Relaxed structures from a DFT study of SiCl2F2 adsorbed on Ni-terminated δ-Ni2Si(100) (axes b < a < c)

They can include metastable forms and reference structures, such as a clean host or a free molecule. Learned potentials proposed many of the starting structures, and made any amorphous part.

A slab (Cl2F2Ni48Si25), relaxed in rev-vdW-DF2 with the first 32 atoms held:
77
Lattice="10.2355 0 0 -0.551 10.2207 0 0 0 25" pbc="T T F"
Ni 0.311 1.679 6
Ni 7.85 4.234 6
Ni 5.154 6.789 6
Ni 2.457 9.344 6
Ni 4.737 0.949 6.646
Ni 2.041 3.504 6.646
Ni 9.58 6.059 6.646
Ni 6.883 8.614 6.646
Si 9.008 0.055 6.872
Si 6.311 2.61 6.872
Si 3.615 5.165 6.872
Si 0.918 7.72 6.872
Si 2.542 1.332 7.232
Si -0.155 3.887 7.232
Si 7.384 6.443 7.232
Si 4.687 8.998 7.232
Ni 8.507 2.226 7.459
Ni 5.81 4.782 7.459
Ni 3.114 7.337 7.459
Ni 0.417 9.892 7.459
Ni 6.777 0.401 8.104
Ni 4.081 2.956 8.104
Ni 1.384 5.511 8.104
Ni 8.923 8.067 8.104
Ni 0.762 2.154 8.508
Ni 8.3 4.709 8.508
Ni 5.604 7.264 8.508
Ni 2.907 9.819 8.508
Ni 9.268 0.329 9.154
Ni 6.571 2.884 9.154
Ni 3.874 5.439 9.154
Ni 1.178 7.994 9.154
Si 5.002 1.219 9.338
Si 2.3 3.777 9.309
Si 9.835 6.338 9.338
Si 7.142 8.888 9.346
Si 8.731 2.464 9.789
Si 6.035 5.016 9.786
Si 3.336 7.574 9.786
Si 0.642 10.128 9.789
Ni 2.778 1.578 9.903
Ni 0.078 4.136 9.903
Ni 7.616 6.689 9.928
Ni 4.921 9.243 9.928
Ni 7.198 0.841 10.537
Ni 9.339 8.511 10.537
Ni 4.499 3.377 10.575
Ni 1.782 5.952 10.575
Ni 7.894 4.277 11.042
Ni 5.195 6.833 11.039
Ni 2.497 9.391 11.042
Ni 0.342 1.711 11.051
Ni 2.015 3.476 11.529
Ni 4.713 0.932 11.571
Ni 9.564 6.034 11.571
Ni 6.865 8.596 11.577
Si 3.558 5.106 12.136
Si 2.521 1.319 12.215
Ni 8.472 2.201 12.223
Si -0.167 3.866 12.215
Ni 5.797 4.759 12.208
Ni 3.091 7.322 12.208
Ni 0.394 9.856 12.223
Si 6.234 2.537 12.269
Si 7.375 6.43 12.258
Si 0.849 7.639 12.269
Si 4.675 8.988 12.258
Si 8.393 10.208 12.287
Ni 6.741 0.364 12.898
Ni 8.888 8.028 12.898
Ni 4.021 2.941 12.951
Ni 1.372 5.452 12.951
F 1.029 2.436 15.277
Cl 3.949 3.049 15.312
Cl 1.484 5.385 15.312
Si 2.032 3.495 15.873
F 1.964 3.423 17.451

A slab (Cl2F2Ni48Si25), relaxed in rev-vdW-DF2 with the first 32 atoms held:
77
Lattice="10.2355 0 0 -0.551 10.2207 0 0 0 25" pbc="T T F"
Ni 0.311 1.679 6
Ni 7.85 4.234 6
Ni 5.154 6.789 6
Ni 2.457 9.344 6
Ni 4.737 0.949 6.646
Ni 2.041 3.504 6.646
Ni 9.58 6.059 6.646
Ni 6.883 8.614 6.646
Si 9.008 0.055 6.872
Si 6.311 2.61 6.872
Si 3.615 5.165 6.872
Si 0.918 7.72 6.872
Si 2.542 1.332 7.232
Si -0.155 3.887 7.232
Si 7.384 6.443 7.232
Si 4.687 8.998 7.232
Ni 8.507 2.226 7.459
Ni 5.81 4.782 7.459
Ni 3.114 7.337 7.459
Ni 0.417 9.892 7.459
Ni 6.777 0.401 8.104
Ni 4.081 2.956 8.104
Ni 1.384 5.511 8.104
Ni 8.923 8.067 8.104
Ni 0.762 2.154 8.508
Ni 8.3 4.709 8.508
Ni 5.604 7.264 8.508
Ni 2.907 9.819 8.508
Ni 9.268 0.329 9.154
Ni 6.571 2.884 9.154
Ni 3.874 5.439 9.154
Ni 1.178 7.994 9.154
Si 5.002 1.218 9.339
Si 2.299 3.777 9.305
Si 9.834 6.338 9.339
Si 7.142 8.888 9.347
Si 8.731 2.464 9.789
Si 6.036 5.016 9.784
Si 3.336 7.575 9.784
Si 0.642 10.129 9.789
Ni 2.778 1.578 9.902
Ni 0.078 4.136 9.902
Ni 7.616 6.69 9.93
Ni 4.922 9.243 9.93
Ni 7.199 0.841 10.536
Ni 9.339 8.511 10.536
Ni 4.5 3.377 10.574
Ni 1.781 5.953 10.573
Ni 7.895 4.275 11.04
Ni 5.194 6.832 11.039
Ni 2.496 9.391 11.04
Ni 0.341 1.71 11.052
Ni 2.012 3.474 11.523
Ni 4.712 0.931 11.572
Ni 9.563 6.033 11.572
Ni 6.864 8.594 11.577
Si 3.557 5.104 12.119
Si 2.521 1.319 12.216
Ni 8.472 2.2 12.224
Si -0.167 3.866 12.216
Ni 5.797 4.758 12.205
Ni 3.091 7.322 12.205
Ni 0.392 9.856 12.224
Si 6.234 2.537 12.265
Si 7.373 6.428 12.26
Si 0.849 7.639 12.264
Si 4.674 8.986 12.26
Si 8.39 10.206 12.287
Ni 6.738 0.363 12.897
Ni 4.021 2.941 12.948
Ni 1.372 5.451 12.948
Ni 8.887 8.026 12.897
Cl 3.85 2.945 15.306
Cl 1.384 5.283 15.306
F 4.305 5.894 15.473
Si 3.271 4.803 15.941
F 3.248 4.779 17.522

A slab (Cl2F2Ni48Si25), relaxed in rev-vdW-DF2 with the first 32 atoms held:
77
Lattice="10.2355 0 0 -0.551 10.2207 0 0 0 25" pbc="T T F"
Ni 0.311 1.679 6
Ni 7.85 4.234 6
Ni 5.154 6.789 6
Ni 2.457 9.344 6
Ni 4.737 0.949 6.646
Ni 2.041 3.504 6.646
Ni 9.58 6.059 6.646
Ni 6.883 8.614 6.646
Si 9.008 0.055 6.872
Si 6.311 2.61 6.872
Si 3.615 5.165 6.872
Si 0.918 7.72 6.872
Si 2.542 1.332 7.232
Si -0.155 3.887 7.232
Si 7.384 6.443 7.232
Si 4.687 8.998 7.232
Ni 8.507 2.226 7.459
Ni 5.81 4.782 7.459
Ni 3.114 7.337 7.459
Ni 0.417 9.892 7.459
Ni 6.777 0.401 8.104
Ni 4.081 2.956 8.104
Ni 1.384 5.511 8.104
Ni 8.923 8.067 8.104
Ni 0.762 2.154 8.508
Ni 8.3 4.709 8.508
Ni 5.604 7.264 8.508
Ni 2.907 9.819 8.508
Ni 9.268 0.329 9.154
Ni 6.571 2.884 9.154
Ni 3.874 5.439 9.154
Ni 1.178 7.994 9.154
Si 4.994 1.227 9.335
Si 2.299 3.779 9.346
Si 9.842 6.331 9.344
Si 7.145 8.886 9.325
Si 8.728 2.461 9.789
Si 6.036 5.019 9.788
Si 3.337 7.574 9.791
Si 0.644 10.129 9.786
Ni 2.774 1.58 9.926
Ni 0.077 4.132 9.928
Ni 7.62 6.688 9.917
Ni 4.922 9.246 9.903
Ni 4.495 3.401 10.535
Ni 1.801 5.952 10.538
Ni 9.345 8.501 10.544
Ni 7.181 0.834 10.582
Ni 0.352 1.718 11.042
Ni 7.888 4.278 11.041
Ni 5.188 6.824 11.047
Ni 2.496 9.386 11.045
Ni 4.718 0.923 11.565
Ni 2.019 3.482 11.576
Ni 9.559 6.037 11.576
Ni 6.856 8.587 11.55
Ni 8.485 2.207 12.209
Ni 5.783 4.746 12.219
Si 7.364 6.423 12.238
Ni 3.081 7.309 12.217
Si 4.673 8.98 12.215
Ni 0.393 9.861 12.215
Si 8.391 10.207 12.198
Si 2.527 1.314 12.255
Si 6.242 2.531 12.254
Si -0.168 3.873 12.259
Si 3.547 5.094 12.287
Si 0.845 7.644 12.294
Ni 4.044 2.914 12.894
Ni 1.348 5.47 12.906
Ni 8.875 8.033 12.899
Ni 6.75 0.349 12.965
Cl 6.742 0.388 15.331
Cl 5.404 7.33 15.507
F 8.172 8.399 15.514
Si 6.717 8.753 16.04
F 6.801 8.874 17.615

A slab (Cl2F2Ni48Si25), relaxed in rev-vdW-DF2 with the first 32 atoms held:
77
Lattice="10.2355 0 0 -0.551 10.2207 0 0 0 25" pbc="T T F"
Ni 0.311 1.679 6
Ni 7.85 4.234 6
Ni 5.154 6.789 6
Ni 2.457 9.344 6
Ni 4.737 0.949 6.646
Ni 2.041 3.504 6.646
Ni 9.58 6.059 6.646
Ni 6.883 8.614 6.646
Si 9.008 0.055 6.872
Si 6.311 2.61 6.872
Si 3.615 5.165 6.872
Si 0.918 7.72 6.872
Si 2.542 1.332 7.232
Si -0.155 3.887 7.232
Si 7.384 6.443 7.232
Si 4.687 8.998 7.232
Ni 8.507 2.226 7.459
Ni 5.81 4.782 7.459
Ni 3.114 7.337 7.459
Ni 0.417 9.892 7.459
Ni 6.777 0.401 8.104
Ni 4.081 2.956 8.104
Ni 1.384 5.511 8.104
Ni 8.923 8.067 8.104
Ni 0.762 2.154 8.508
Ni 8.3 4.709 8.508
Ni 5.604 7.264 8.508
Ni 2.907 9.819 8.508
Ni 9.268 0.329 9.154
Ni 6.571 2.884 9.154
Ni 3.874 5.439 9.154
Ni 1.178 7.994 9.154
Si 4.997 1.222 9.347
Si 2.305 3.773 9.34
Si 9.838 6.332 9.306
Si 7.138 8.893 9.34
Si 8.732 2.463 9.789
Si 6.035 5.019 9.789
Si 3.34 7.571 9.784
Si 0.639 10.13 9.784
Ni 2.776 1.578 9.93
Ni 0.082 4.133 9.903
Ni 7.617 6.692 9.903
Ni 4.92 9.245 9.93
Ni 7.194 0.846 10.537
Ni 4.502 3.396 10.537
Ni 1.803 5.932 10.575
Ni 9.32 8.507 10.575
Ni 0.351 1.727 11.041
Ni 5.199 6.832 11.041
Ni 2.498 9.388 11.04
Ni 7.881 4.267 11.052
Ni 9.553 6.031 11.525
Ni 4.72 0.93 11.578
Ni 2.016 3.487 11.574
Ni 6.868 8.589 11.573
Si 0.862 7.661 12.124
Ni 8.484 2.192 12.224
Si -0.174 3.876 12.217
Ni 5.777 4.757 12.224
Si 7.374 6.422 12.217
Ni 3.102 7.314 12.205
Ni 0.395 9.879 12.205
Si 2.53 1.322 12.261
Si 6.247 2.542 12.287
Si 3.539 5.093 12.266
Si 4.678 8.985 12.261
Si 8.389 10.196 12.266
Ni 6.743 0.362 12.899
Ni 4.044 2.92 12.899
Ni 1.328 5.499 12.951
Ni 8.913 8.01 12.951
Cl 1.156 5.501 15.314
Cl 8.922 7.836 15.314
F 1.605 8.45 15.486
Si 0.572 7.357 15.952
F 0.546 7.33 17.533

A slab (Cl2F2Ni48Si25), relaxed in rev-vdW-DF2 with the first 32 atoms held:
77
Lattice="10.2355 0 0 -0.551 10.2207 0 0 0 25" pbc="T T F"
Ni 0.311 1.679 6
Ni 7.85 4.234 6
Ni 5.154 6.789 6
Ni 2.457 9.344 6
Ni 4.737 0.949 6.646
Ni 2.041 3.504 6.646
Ni 9.58 6.059 6.646
Ni 6.883 8.614 6.646
Si 9.008 0.055 6.872
Si 6.311 2.61 6.872
Si 3.615 5.165 6.872
Si 0.918 7.72 6.872
Si 2.542 1.332 7.232
Si -0.155 3.887 7.232
Si 7.384 6.443 7.232
Si 4.687 8.998 7.232
Ni 8.507 2.226 7.459
Ni 5.81 4.782 7.459
Ni 3.114 7.337 7.459
Ni 0.417 9.892 7.459
Ni 6.777 0.401 8.104
Ni 4.081 2.956 8.104
Ni 1.384 5.511 8.104
Ni 8.923 8.067 8.104
Ni 0.762 2.154 8.508
Ni 8.3 4.709 8.508
Ni 5.604 7.264 8.508
Ni 2.907 9.819 8.508
Ni 9.268 0.329 9.154
Ni 6.571 2.884 9.154
Ni 3.874 5.439 9.154
Ni 1.178 7.994 9.154
Si 4.995 1.225 9.326
Si 2.298 3.78 9.344
Si 9.84 6.332 9.346
Si 7.147 8.886 9.335
Si 8.729 2.46 9.788
Si 6.035 5.021 9.786
Si 3.338 7.573 9.791
Si 0.642 10.13 9.788
Ni 2.774 1.581 9.918
Ni 0.077 4.132 9.928
Ni 7.619 6.688 9.926
Ni 4.922 9.245 9.905
Ni 4.492 3.401 10.543
Ni 1.802 5.952 10.539
Ni 9.345 8.504 10.535
Ni 7.187 0.828 10.581
Ni 0.353 1.718 11.042
Ni 7.887 4.276 11.042
Ni 5.192 6.83 11.046
Ni 2.49 9.381 11.047
Ni 4.712 0.92 11.553
Ni 2.019 3.482 11.576
Ni 9.559 6.036 11.576
Ni 6.858 8.593 11.564
Si 2.524 1.311 12.242
Ni 8.489 2.203 12.208
Si 6.247 2.54 12.202
Ni 5.781 4.755 12.215
Ni 3.086 7.305 12.219
Si 4.67 8.981 12.217
Ni 0.385 9.862 12.219
Si -0.168 3.873 12.259
Si 3.543 5.09 12.29
Si 7.366 6.427 12.255
Si 0.85 7.647 12.287
Si 8.384 10.203 12.25
Ni 4.049 2.909 12.896
Ni 1.345 5.471 12.905
Ni 8.881 8.028 12.893
Ni 6.73 0.369 12.962
Cl 6.766 0.356 15.331
F 3.315 9.898 15.347
F 4.427 2.185 15.527
Si 4.856 0.728 15.982
Cl 4.783 0.612 17.994
